Relaxed surfaces of GaAlSb2 (R3m)

Miller indices refer to the conventional cell with roughly a = 4.4 Å, c = 21.3 Å. A slab's termination, or an adsorbate's site, needn't be the most stable one. Unless it was free, the lattice is the bulk crystal's, which may come from another functional.

A (11-20) slab with NH3 added as an adsorbate (4 Al, 4 Ga, 3 H, 1 N and 8 Sb atoms), relaxed in r2SCAN with the first 8 atoms held:
20
Lattice="7.5369 0 0 -2.5152 7.1095 0 0 0 20.811" pbc="T T F"
Sb 2.519 0.872 5.587
Sb 5.067 4.424 5.628
Al 2.769 3.37 6.44
Ga -2.27 6.934 6.419
Al 3.608 0.114 7.921
Ga 6.14 3.648 7.957
Sb 6.148 0.978 8.127
Sb 1.119 4.543 8.137
Sb 2.4 0.972 10.153
Sb 4.892 4.536 10.201
Ga 7.409 0.107 10.346
Al 2.347 3.653 10.373
Ga -1.008 3.379 11.915
Al 1.293 7.084 12.181
Sb 6.304 0.867 12.664
Sb 1.263 4.442 12.701
H 1.706 0.473 13.598
H 2.651 1.795 13.605
N 2.682 0.773 13.667
H 3.01 0.533 14.599

A (11-20) slab with NH3 added as an adsorbate (4 Al, 4 Ga, 3 H, 1 N and 8 Sb atoms), relaxed in r2SCAN with the first 8 atoms held:
20
Lattice="7.5369 0 0 -2.5152 7.1095 0 0 0 20.811" pbc="T T F"
Sb 2.519 0.872 5.587
Sb 5.067 4.424 5.628
Al 2.769 3.37 6.44
Ga -2.27 6.934 6.419
Al 3.608 0.114 7.921
Ga 6.14 3.648 7.957
Sb 6.148 0.978 8.127
Sb 1.119 4.543 8.137
Sb 2.367 0.98 10.185
Sb 4.906 4.509 10.162
Ga 7.382 0.069 10.35
Al 2.358 3.669 10.378
Al 1.506 6.912 11.883
Ga -1.192 3.487 12.135
Sb 6.307 0.869 12.669
Sb 1.249 4.417 12.704
H 4.22 3.999 13.688
N 5.193 4.305 13.735
H 5.176 5.323 13.681
H 5.563 4.045 14.644

A (11-20) slab (4 Al, 4 Ga and 8 Sb atoms), relaxed in r2SCAN with the first 8 atoms held:
16
Lattice="7.5369 0 0 -2.5152 7.1095 0 0 0 20.811" pbc="T T F"
Sb 2.519 0.872 5.587
Sb 5.067 4.424 5.628
Al 2.769 3.37 6.44
Ga -2.27 6.934 6.419
Al 3.608 0.114 7.921
Ga 6.14 3.648 7.957
Sb 6.148 0.978 8.127
Sb 1.119 4.543 8.137
Sb 2.375 0.987 10.174
Sb 4.891 4.531 10.184
Ga 7.397 0.091 10.354
Al 2.35 3.668 10.387
Ga -1.008 3.374 11.886
Al 1.51 6.924 11.87
Sb 6.324 0.867 12.682
Sb 1.26 4.427 12.723
